Relaxed structures from a DFT study of O3 adsorbed on bare β-Mo2N(001)

They can include metastable forms and reference structures, such as a clean host or a free molecule. Learned potentials proposed many of the starting structures, and made any amorphous part.

A slab (64 Mo, 32 N and 3 O atoms), relaxed in r2SCAN+rVV10 with the first 48 atoms held:
99
Lattice="12.0144 0 0 0 12.0144 0 0 0 23" pbc="T T F"
Mo 3.004 0 5
Mo 9.011 0 5
Mo 0 3.004 5
Mo 6.007 3.004 5
Mo 3.004 6.007 5
Mo 9.011 6.007 5
Mo 0 9.011 5
Mo 6.007 9.011 5
N 4.505 1.502 5.111
N 10.513 1.502 5.111
N 1.502 4.505 5.111
N 7.509 4.505 5.111
N 4.505 7.509 5.111
N 10.513 7.509 5.111
N 1.502 10.513 5.111
N 7.509 10.513 5.111
Mo 0 0 5.221
Mo 6.007 0 5.221
Mo 3.004 3.004 5.221
Mo 9.011 3.004 5.221
Mo 0 6.007 5.221
Mo 6.007 6.007 5.221
Mo 3.004 9.011 5.221
Mo 9.011 9.011 5.221
Mo 1.502 1.502 6.975
Mo 7.509 1.502 6.975
Mo 4.505 4.505 6.975
Mo 10.513 4.505 6.975
Mo 1.502 7.509 6.975
Mo 7.509 7.509 6.975
Mo 4.505 10.513 6.975
Mo 10.513 10.513 6.975
N 3.004 0 7.085
N 9.011 0 7.085
N 0 3.004 7.085
N 6.007 3.004 7.085
N 3.004 6.007 7.085
N 9.011 6.007 7.085
N 0 9.011 7.085
N 6.007 9.011 7.085
Mo 4.505 1.502 7.196
Mo 10.513 1.502 7.196
Mo 1.502 4.505 7.196
Mo 7.509 4.505 7.196
Mo 4.505 7.509 7.196
Mo 10.513 7.509 7.196
Mo 1.502 10.513 7.196
Mo 7.509 10.513 7.196
N 1.494 1.499 9.092
N 7.497 1.502 9.084
N 4.518 4.505 9.084
N 10.52 4.508 9.092
N 1.51 7.504 9.08
N 7.515 7.503 9.059
Mo 3.009 9.021 9.085
Mo 9.006 9.001 9.085
N 4.5 10.518 9.059
N 10.505 10.517 9.08
Mo 5.981 0.008 9.19
Mo 3.002 3.002 9.184
Mo 9.013 3.005 9.184
Mo 0.018 6.03 9.229
Mo 6.034 5.999 9.19
Mo 11.997 11.992 9.229
Mo 3.033 0.034 9.294
Mo 9.024 0.013 9.298
Mo 0 3.004 9.327
Mo 6.007 3.004 9.312
Mo 2.991 5.994 9.298
Mo 8.982 5.973 9.294
Mo 0 9.011 9.279
Mo 6.007 9.011 9.286
Mo 4.534 7.507 10.94
Mo 7.481 10.515 10.94
Mo 4.497 1.506 10.975
Mo 10.515 1.483 10.986
Mo 1.499 4.524 10.986
Mo 7.517 4.501 10.974
Mo 10.518 7.605 10.999
Mo 1.497 10.417 10.999
Mo 1.529 1.477 11.077
Mo 7.55 1.498 11.068
Mo 4.465 4.509 11.069
Mo 10.486 4.53 11.077
Mo 1.413 7.532 11.109
Mo 7.419 7.46 11.051
Mo 10.602 10.49 11.109
Mo 4.596 10.561 11.051
N 3.112 8.994 11.155
N 8.902 9.028 11.155
N 0.029 0.025 11.409
N 6.028 0.061 11.393
N 2.989 2.999 11.379
N 9.025 3.008 11.379
N 5.986 5.947 11.393
N 11.985 5.982 11.409
O 1.166 8.986 12.644
O 10.849 9.035 12.644
O 0 9.01 13.482

A slab (64 Mo, 32 N and 3 O atoms), relaxed in r2SCAN+rVV10 with the first 48 atoms held:
99
Lattice="12.0144 0 0 0 12.0144 0 0 0 23" pbc="T T F"
Mo 3.004 0 5
Mo 9.011 0 5
Mo 0 3.004 5
Mo 6.007 3.004 5
Mo 3.004 6.007 5
Mo 9.011 6.007 5
Mo 0 9.011 5
Mo 6.007 9.011 5
N 4.505 1.502 5.111
N 10.513 1.502 5.111
N 1.502 4.505 5.111
N 7.509 4.505 5.111
N 4.505 7.509 5.111
N 10.513 7.509 5.111
N 1.502 10.513 5.111
N 7.509 10.513 5.111
Mo 0 0 5.221
Mo 6.007 0 5.221
Mo 3.004 3.004 5.221
Mo 9.011 3.004 5.221
Mo 0 6.007 5.221
Mo 6.007 6.007 5.221
Mo 3.004 9.011 5.221
Mo 9.011 9.011 5.221
Mo 1.502 1.502 6.975
Mo 7.509 1.502 6.975
Mo 4.505 4.505 6.975
Mo 10.513 4.505 6.975
Mo 1.502 7.509 6.975
Mo 7.509 7.509 6.975
Mo 4.505 10.513 6.975
Mo 10.513 10.513 6.975
N 3.004 0 7.085
N 9.011 0 7.085
N 0 3.004 7.085
N 6.007 3.004 7.085
N 3.004 6.007 7.085
N 9.011 6.007 7.085
N 0 9.011 7.085
N 6.007 9.011 7.085
Mo 4.505 1.502 7.196
Mo 10.513 1.502 7.196
Mo 1.502 4.505 7.196
Mo 7.509 4.505 7.196
Mo 4.505 7.509 7.196
Mo 10.513 7.509 7.196
Mo 1.502 10.513 7.196
Mo 7.509 10.513 7.196
N 1.504 1.516 9.047
Mo 9.002 8.988 8.977
N 7.497 1.497 9.085
Mo 2.993 3.042 9.114
Mo 8.992 3.023 9.116
N 4.524 4.516 9.075
N 10.517 4.507 9.059
N 1.518 7.506 9.09
N 7.512 7.503 9.077
N 4.502 10.525 9.09
N 10.512 10.48 9.131
Mo 0.007 12.004 9.146
Mo 5.966 0.061 9.167
Mo 0.011 5.993 9.18
Mo 6.022 6.019 9.211
Mo 3.001 9.024 9.213
Mo 3.023 0.06 9.271
Mo 0.017 3.026 9.275
Mo 6.017 2.988 9.316
Mo 3.002 6.002 9.316
Mo 9.024 5.994 9.277
Mo 0.009 9.014 9.305
Mo 6.041 9.065 9.269
Mo 9.014 11.998 9.306
Mo 10.512 1.559 10.895
Mo 10.48 7.451 10.933
Mo 1.494 10.473 10.949
Mo 1.472 1.522 11.024
Mo 1.501 4.475 10.968
Mo 7.512 4.51 10.966
Mo 10.526 4.537 11.044
Mo 4.453 7.498 11.006
N 9.03 8.837 11.017
Mo 4.357 1.3 11.088
Mo 7.656 1.417 11.131
Mo 4.46 4.438 11.057
Mo 1.452 7.457 11.073
Mo 7.297 7.475 11.071
Mo 4.481 10.382 11.078
Mo 10.579 10.698 11.182
N 2.985 2.975 11.342
N 9.012 3.025 11.299
N 0.046 0.065 11.366
N 5.919 5.904 11.403
N 0.012 5.955 11.386
N 2.89 8.937 11.412
Mo 7.756 10.468 11.396
N 6.197 9.262 11.53
O 4.52 11.969 12.337
O 7.33 0.137 12.392
O 9.437 10.741 12.615

A slab (64 Mo, 32 N and 3 O atoms), relaxed in rev-vdW-DF2 with the first 48 atoms held:
99
Lattice="12.0456 0 0 0 12.0456 0 0 0 23.0598" pbc="T T F"
Mo 3.012 0 5.013
Mo 9.034 0 5.013
Mo 0 3.012 5.013
Mo 6.023 3.012 5.013
Mo 3.012 6.023 5.013
Mo 9.034 6.023 5.013
Mo 0 9.034 5.013
Mo 6.023 9.034 5.013
N 4.517 1.506 5.124
N 10.54 1.506 5.124
N 1.506 4.517 5.124
N 7.529 4.517 5.124
N 4.517 7.529 5.124
N 10.54 7.529 5.124
N 1.506 10.54 5.124
N 7.529 10.54 5.124
Mo 0 0 5.235
Mo 6.023 0 5.235
Mo 3.012 3.012 5.235
Mo 9.034 3.012 5.235
Mo 0 6.023 5.235
Mo 6.023 6.023 5.235
Mo 3.012 9.034 5.235
Mo 9.034 9.034 5.235
Mo 1.506 1.506 6.993
Mo 7.529 1.506 6.993
Mo 4.517 4.517 6.993
Mo 10.54 4.517 6.993
Mo 1.506 7.529 6.993
Mo 7.529 7.529 6.993
Mo 4.517 10.54 6.993
Mo 10.54 10.54 6.993
N 3.012 0 7.103
N 9.034 0 7.103
N 0 3.012 7.103
N 6.023 3.012 7.103
N 3.012 6.023 7.103
N 9.034 6.023 7.103
N 0 9.034 7.103
N 6.023 9.034 7.103
Mo 4.517 1.506 7.215
Mo 10.54 1.506 7.215
Mo 1.506 4.517 7.215
Mo 7.529 4.517 7.215
Mo 4.517 7.529 7.215
Mo 10.54 7.529 7.215
Mo 1.506 10.54 7.215
Mo 7.529 10.54 7.215
N 1.499 1.502 9.114
N 7.521 1.509 9.108
N 4.524 4.514 9.108
N 10.547 4.521 9.115
N 1.509 7.522 9.1
N 7.532 7.522 9.088
Mo 3.013 9.04 9.134
Mo 9.033 9.029 9.134
N 4.514 10.547 9.088
N 10.537 10.546 9.101
Mo 6.004 0.012 9.209
Mo 3.007 3.009 9.205
Mo 9.039 3.014 9.205
Mo 0.012 6.044 9.248
Mo 6.042 6.011 9.209
Mo 12.034 12.024 9.248
Mo 3.039 0.03 9.312
Mo 9.043 0.009 9.318
Mo 0 3.011 9.344
Mo 6.023 3.011 9.33
Mo 3.003 6.014 9.318
Mo 9.007 5.993 9.312
Mo 0 9.034 9.3
Mo 6.023 9.034 9.309
Mo 4.507 1.51 11.012
Mo 10.543 1.488 11.027
Mo 1.502 4.536 11.027
Mo 7.539 4.513 11.012
Mo 4.548 7.519 10.985
Mo 10.547 7.617 11.046
Mo 1.499 10.451 11.046
Mo 7.498 10.549 10.985
Mo 1.523 1.488 11.107
Mo 7.556 1.5 11.1
Mo 4.49 4.523 11.1
Mo 10.523 4.535 11.107
Mo 7.455 7.485 11.084
Mo 1.442 7.576 11.141
Mo 10.603 10.493 11.141
Mo 4.591 10.584 11.084
N 3.13 9.021 11.212
N 8.915 9.048 11.212
N 0.018 0.012 11.417
N 6.034 0.052 11.41
N 3 3.01 11.392
N 9.046 3.013 11.392
N 6.012 5.971 11.41
N 12.028 6.011 11.417
O 1.18 9.02 12.687
O 10.865 9.048 12.687
O 0 9.034 13.54

A slab (64 Mo, 32 N and 3 O atoms), relaxed in vdW-DF2 with the first 48 atoms held:
99
Lattice="12.3616 0 0 0 12.3616 0 0 0 23.6647" pbc="T T F"
Mo 3.091 0 5.145
Mo 9.271 0 5.145
Mo 0 3.091 5.145
Mo 6.181 3.091 5.145
Mo 3.091 6.181 5.145
Mo 9.271 6.181 5.145
Mo 0 9.271 5.145
Mo 6.181 9.271 5.145
N 4.635 1.545 5.259
N 10.817 1.545 5.259
N 1.545 4.635 5.259
N 7.726 4.635 5.259
N 4.635 7.726 5.259
N 10.817 7.726 5.259
N 1.545 10.817 5.259
N 7.726 10.817 5.259
Mo 0 0 5.372
Mo 6.181 0 5.372
Mo 3.091 3.091 5.372
Mo 9.271 3.091 5.372
Mo 0 6.181 5.372
Mo 6.181 6.181 5.372
Mo 3.091 9.271 5.372
Mo 9.271 9.271 5.372
Mo 1.545 1.545 7.177
Mo 7.726 1.545 7.177
Mo 4.635 4.635 7.177
Mo 10.817 4.635 7.177
Mo 1.545 7.726 7.177
Mo 7.726 7.726 7.177
Mo 4.635 10.817 7.177
Mo 10.817 10.817 7.177
N 3.091 0 7.29
N 9.271 0 7.29
N 0 3.091 7.29
N 6.181 3.091 7.29
N 3.091 6.181 7.29
N 9.271 6.181 7.29
N 0 9.271 7.29
N 6.181 9.271 7.29
Mo 4.635 1.545 7.404
Mo 10.817 1.545 7.404
Mo 1.545 4.635 7.404
Mo 7.726 4.635 7.404
Mo 4.635 7.726 7.404
Mo 10.817 7.726 7.404
Mo 1.545 10.817 7.404
Mo 7.726 10.817 7.404
N 7.732 7.716 9.336
Mo 3.098 9.292 9.319
Mo 9.264 9.25 9.319
N 4.63 10.826 9.336
N 1.536 1.542 9.374
N 7.712 1.543 9.363
Mo 3.088 3.094 9.449
Mo 9.274 3.087 9.449
N 4.65 4.637 9.363
N 10.826 4.639 9.374
N 1.558 7.72 9.372
N 10.804 10.822 9.372
Mo 6.152 0.013 9.465
Mo 0.015 6.204 9.509
Mo 6.21 6.168 9.465
Mo 12.347 12.338 9.509
Mo 3.131 0.045 9.597
Mo 9.302 0.028 9.611
Mo 0 3.09 9.637
Mo 6.181 3.09 9.621
Mo 9.231 6.136 9.597
Mo 3.06 6.153 9.611
Mo 0 9.271 9.578
Mo 6.181 9.271 9.585
Mo 10.806 1.532 11.334
Mo 4.617 1.553 11.322
Mo 1.555 4.649 11.334
Mo 7.745 4.628 11.322
Mo 4.66 7.743 11.274
Mo 10.797 7.84 11.341
Mo 1.565 10.703 11.341
Mo 7.701 10.799 11.274
Mo 1.573 1.504 11.417
Mo 7.762 1.533 11.409
Mo 4.6 4.648 11.409
Mo 10.789 4.676 11.417
Mo 7.598 7.649 11.393
N 3.219 9.257 11.425
N 9.143 9.286 11.425
Mo 4.764 10.894 11.393
Mo 1.408 7.714 11.458
Mo 10.954 10.829 11.459
N 6.215 0.078 11.734
N 3.077 3.085 11.697
N 9.285 3.096 11.697
N 6.146 6.103 11.734
N 0.045 0.048 11.754
N 12.316 6.133 11.754
O 1.227 9.205 13
O 11.134 9.337 13.001
O 0 9.271 13.894

A slab (64 Mo, 32 N and 3 O atoms), relaxed in rev-vdW-DF2 with the first 48 atoms held:
99
Lattice="12.0456 0 0 0 12.0456 0 0 0 23.0598" pbc="T T F"
Mo 3.012 0 5.013
Mo 9.034 0 5.013
Mo 0 3.012 5.013
Mo 6.023 3.012 5.013
Mo 3.012 6.023 5.013
Mo 9.034 6.023 5.013
Mo 0 9.034 5.013
Mo 6.023 9.034 5.013
N 4.517 1.506 5.124
N 10.54 1.506 5.124
N 1.506 4.517 5.124
N 7.529 4.517 5.124
N 4.517 7.529 5.124
N 10.54 7.529 5.124
N 1.506 10.54 5.124
N 7.529 10.54 5.124
Mo 0 0 5.235
Mo 6.023 0 5.235
Mo 3.012 3.012 5.235
Mo 9.034 3.012 5.235
Mo 0 6.023 5.235
Mo 6.023 6.023 5.235
Mo 3.012 9.034 5.235
Mo 9.034 9.034 5.235
Mo 1.506 1.506 6.993
Mo 7.529 1.506 6.993
Mo 4.517 4.517 6.993
Mo 10.54 4.517 6.993
Mo 1.506 7.529 6.993
Mo 7.529 7.529 6.993
Mo 4.517 10.54 6.993
Mo 10.54 10.54 6.993
N 3.012 0 7.103
N 9.034 0 7.103
N 0 3.012 7.103
N 6.023 3.012 7.103
N 3.012 6.023 7.103
N 9.034 6.023 7.103
N 0 9.034 7.103
N 6.023 9.034 7.103
Mo 4.517 1.506 7.215
Mo 10.54 1.506 7.215
Mo 1.506 4.517 7.215
Mo 7.529 4.517 7.215
Mo 4.517 7.529 7.215
Mo 10.54 7.529 7.215
Mo 1.506 10.54 7.215
Mo 7.529 10.54 7.215
Mo 9.025 9.005 9.018
N 1.507 1.518 9.073
N 7.517 1.501 9.113
Mo 2.998 3.05 9.139
Mo 9.02 3.025 9.144
N 4.528 4.524 9.099
N 10.546 4.515 9.086
N 1.52 7.525 9.112
N 7.53 7.51 9.095
N 4.52 10.55 9.124
Mo 5.99 0.051 9.195
Mo 0.013 6.008 9.2
Mo 6.028 6.03 9.23
Mo 3.014 9.04 9.234
N 10.538 10.509 9.151
Mo 0.006 12.037 9.174
Mo 3.019 0.049 9.288
Mo 0.009 3.026 9.297
Mo 6.039 3.003 9.332
Mo 3.016 6.027 9.333
Mo 9.049 6.008 9.296
Mo 0.012 9.042 9.323
Mo 6.05 9.072 9.277
Mo 9.033 12.023 9.327
Mo 10.543 1.561 10.942
Mo 1.508 4.493 11.005
Mo 7.534 4.516 11.008
Mo 10.518 7.473 10.974
Mo 1.487 10.508 10.995
Mo 4.369 1.337 11.109
Mo 1.476 1.525 11.057
Mo 4.481 4.472 11.089
Mo 10.557 4.545 11.077
Mo 1.462 7.48 11.102
Mo 4.49 7.539 11.072
Mo 7.336 7.511 11.098
N 9.049 8.853 11.063
Mo 4.484 10.433 11.125
Mo 7.663 1.428 11.164
Mo 10.588 10.717 11.214
N 9.039 3.033 11.321
N 0.038 0.056 11.386
N 2.993 2.996 11.355
N 5.956 5.927 11.416
N 0.012 5.975 11.404
N 2.896 8.972 11.423
Mo 7.757 10.482 11.412
N 6.151 9.245 11.53
O 7.317 0.124 12.408
O 4.505 12.012 12.363
O 9.438 10.779 12.648

A slab (64 Mo, 32 N and 3 O atoms), relaxed in vdW-DF2 with the first 48 atoms held:
99
Lattice="12.3616 0 0 0 12.3616 0 0 0 23.6647" pbc="T T F"
Mo 3.091 0 5.145
Mo 9.271 0 5.145
Mo 0 3.091 5.145
Mo 6.181 3.091 5.145
Mo 3.091 6.181 5.145
Mo 9.271 6.181 5.145
Mo 0 9.271 5.145
Mo 6.181 9.271 5.145
N 4.635 1.545 5.259
N 10.817 1.545 5.259
N 1.545 4.635 5.259
N 7.726 4.635 5.259
N 4.635 7.726 5.259
N 10.817 7.726 5.259
N 1.545 10.817 5.259
N 7.726 10.817 5.259
Mo 0 0 5.372
Mo 6.181 0 5.372
Mo 3.091 3.091 5.372
Mo 9.271 3.091 5.372
Mo 0 6.181 5.372
Mo 6.181 6.181 5.372
Mo 3.091 9.271 5.372
Mo 9.271 9.271 5.372
Mo 1.545 1.545 7.177
Mo 7.726 1.545 7.177
Mo 4.635 4.635 7.177
Mo 10.817 4.635 7.177
Mo 1.545 7.726 7.177
Mo 7.726 7.726 7.177
Mo 4.635 10.817 7.177
Mo 10.817 10.817 7.177
N 3.091 0 7.29
N 9.271 0 7.29
N 0 3.091 7.29
N 6.181 3.091 7.29
N 3.091 6.181 7.29
N 9.271 6.181 7.29
N 0 9.271 7.29
N 6.181 9.271 7.29
Mo 4.635 1.545 7.404
Mo 10.817 1.545 7.404
Mo 1.545 4.635 7.404
Mo 7.726 4.635 7.404
Mo 4.635 7.726 7.404
Mo 10.817 7.726 7.404
Mo 1.545 10.817 7.404
Mo 7.726 10.817 7.404
Mo 9.251 9.249 9.239
N 1.549 1.562 9.316
N 10.814 4.64 9.339
Mo 0.025 0.01 9.395
Mo 6.135 0.08 9.395
N 7.717 1.54 9.359
Mo 3.074 3.138 9.364
Mo 9.238 3.116 9.361
N 4.652 4.638 9.351
N 1.553 7.723 9.372
N 7.726 7.715 9.361
N 4.637 10.838 9.373
Mo 0.01 6.164 9.453
Mo 6.189 6.184 9.48
Mo 3.086 9.283 9.473
N 10.815 10.773 9.461
Mo 3.14 0.079 9.569
Mo 0.035 3.138 9.571
Mo 6.197 3.065 9.63
Mo 3.081 6.177 9.626
Mo 9.26 6.156 9.59
Mo 0.009 9.299 9.623
Mo 6.201 9.315 9.559
Mo 9.292 12.33 9.61
Mo 10.821 1.633 11.222
Mo 1.545 4.597 11.314
Mo 7.732 4.628 11.308
Mo 4.522 7.663 11.341
Mo 10.768 7.659 11.272
N 9.277 9.037 11.337
Mo 1.554 10.751 11.28
Mo 1.545 1.575 11.354
Mo 4.618 4.559 11.392
Mo 10.855 4.693 11.384
Mo 1.459 7.676 11.413
Mo 7.453 7.683 11.419
Mo 4.597 10.647 11.415
Mo 4.441 1.344 11.477
Mo 7.936 1.435 11.474
N 9.279 3.131 11.593
Mo 10.982 11.076 11.556
N 0.105 0.107 11.683
N 3.084 3.089 11.664
N 0.025 6.125 11.73
N 6.074 6.069 11.744
N 2.986 9.18 11.731
N 6.454 9.634 11.837
Mo 8.076 10.729 11.788
O 4.711 12.307 12.684
O 7.633 0.133 12.756
O 9.831 10.984 13.009

A slab (64 Mo and 32 N atoms), relaxed in r2SCAN+rVV10 with the first 48 atoms held:
96
Lattice="12.0144 0 0 0 12.0144 0 0 0 23" pbc="T T F"
Mo 3.004 0 5
Mo 9.011 0 5
Mo 0 3.004 5
Mo 6.007 3.004 5
Mo 3.004 6.007 5
Mo 9.011 6.007 5
Mo 0 9.011 5
Mo 6.007 9.011 5
N 4.505 1.502 5.111
N 10.513 1.502 5.111
N 1.502 4.505 5.111
N 7.509 4.505 5.111
N 4.505 7.509 5.111
N 10.513 7.509 5.111
N 1.502 10.513 5.111
N 7.509 10.513 5.111
Mo 0 0 5.221
Mo 6.007 0 5.221
Mo 3.004 3.004 5.221
Mo 9.011 3.004 5.221
Mo 0 6.007 5.221
Mo 6.007 6.007 5.221
Mo 3.004 9.011 5.221
Mo 9.011 9.011 5.221
Mo 1.502 1.502 6.975
Mo 7.509 1.502 6.975
Mo 4.505 4.505 6.975
Mo 10.513 4.505 6.975
Mo 1.502 7.509 6.975
Mo 7.509 7.509 6.975
Mo 4.505 10.513 6.975
Mo 10.513 10.513 6.975
N 3.004 0 7.085
N 9.011 0 7.085
N 0 3.004 7.085
N 6.007 3.004 7.085
N 3.004 6.007 7.085
N 9.011 6.007 7.085
N 0 9.011 7.085
N 6.007 9.011 7.085
Mo 4.505 1.502 7.196
Mo 10.513 1.502 7.196
Mo 1.502 4.505 7.196
Mo 7.509 4.505 7.196
Mo 4.505 7.509 7.196
Mo 10.513 7.509 7.196
Mo 1.502 10.513 7.196
Mo 7.509 10.513 7.196
N 1.506 1.504 9.078
N 7.489 1.469 9.088
N 4.513 4.511 9.082
N 10.509 4.482 9.079
N 1.506 7.52 9.086
N 7.534 7.504 9.077
N 4.514 10.532 9.095
N 10.506 10.516 9.076
Mo 12.012 0.003 9.167
Mo 2.993 3.031 9.198
Mo 9.019 2.976 9.186
Mo 0.01 5.995 9.157
Mo 6.014 6.02 9.168
Mo 3.01 9.02 9.211
Mo 5.969 8.97 9.179
Mo 9.036 8.989 9.199
Mo 9.058 0.069 9.305
Mo 0.006 3.003 9.302
Mo 6.042 3.018 9.304
Mo 2.99 5.994 9.295
Mo 9.051 6.017 9.287
Mo 12.001 9.004 9.313
Mo 2.976 11.99 9.31
Mo 6.02 11.995 9.314
Mo 4.516 1.525 10.834
Mo 10.523 1.491 10.974
Mo 1.522 4.511 10.956
Mo 7.517 4.532 10.966
Mo 10.507 7.497 10.975
Mo 4.597 7.562 11.009
Mo 7.371 10.403 10.986
Mo 1.511 10.536 10.979
Mo 1.521 1.508 11.061
Mo 7.645 1.701 11.065
Mo 4.479 4.474 11.069
Mo 10.536 4.553 11.062
Mo 1.473 7.464 11.069
Mo 7.376 7.665 11.074
Mo 4.524 10.223 11.082
Mo 10.492 10.538 11.068
N 6.013 5.957 11.317
N 0.003 0.02 11.355
N 2.982 3.004 11.402
N 9.124 3.101 11.434
N 0.016 5.984 11.382
N 2.848 8.931 11.411
N 9.121 8.983 11.364
N 6.072 9.156 11.912
